Relaxed surfaces of SnTiO3 (R-3)

Miller indices refer to the conventional cell with roughly a = 5.1 Å, c = 20.6 Å. A slab's termination, or an adsorbate's site, needn't be the most stable one. Unless it was free, the lattice is the bulk crystal's, which may come from another functional.

A (0001) slab (12 O, 4 Sn and 4 Ti atoms), relaxed in r2SCAN+rVV10:
20
Lattice="5.0629 0 0 -2.5314 4.3846 0 0 0 25.9528" pbc="T T F"
Sn 0 0 7.345
O 0.896 1.557 8.476
O -1.631 2.83 8.476
O 0.735 4.382 8.476
Ti 2.531 1.462 9.49
Ti 0 2.923 9.595
O 1.798 0.003 10.609
O 4.161 1.555 10.609
O 1.635 2.826 10.609
Sn 0 0 11.74
Sn 0 2.923 14.213
O 3.427 0.097 15.344
O 0.902 1.368 15.344
O 3.265 2.92 15.344
Ti 0 0 16.358
Ti 2.531 1.462 16.463
O 1.631 0.093 17.476
O 4.167 1.366 17.476
O 1.796 2.926 17.476
Sn 0 2.923 18.608

A (0001) slab (18 O, 6 Sn and 6 Ti atoms), relaxed in r2SCAN+rVV10 with the first 10 atoms held:
30
Lattice="5.0629 0 0 -2.5314 4.3846 0 0 0 32.8073" pbc="T T F"
Sn 0 2.923 14.204
O 3.427 0.099 15.337
O 0.904 1.368 15.337
O 3.264 2.918 15.337
Ti 0 0 16.33
Ti 2.531 1.462 16.477
O 1.628 0.094 17.47
O 4.168 1.363 17.47
O 1.799 2.928 17.47
Sn 0 2.923 18.603
Sn 0 0 7.345
O 0.896 1.557 8.476
O -1.631 2.83 8.476
O 0.735 4.382 8.476
Ti 2.531 1.462 9.49
Ti 0 2.923 9.595
O 1.798 0.003 10.609
O 4.161 1.555 10.609
O 1.635 2.826 10.609
Sn 0 0 11.74
Sn 2.531 1.462 21.068
O 0.734 1.458 22.198
O -1.635 3.02 22.198
O 0.902 4.291 22.198
Ti 0 2.923 23.212
Ti 0 0 23.317
O -0.735 1.464 24.331
O 1.631 3.016 24.331
O -0.896 4.289 24.331
Sn 2.531 1.462 25.462
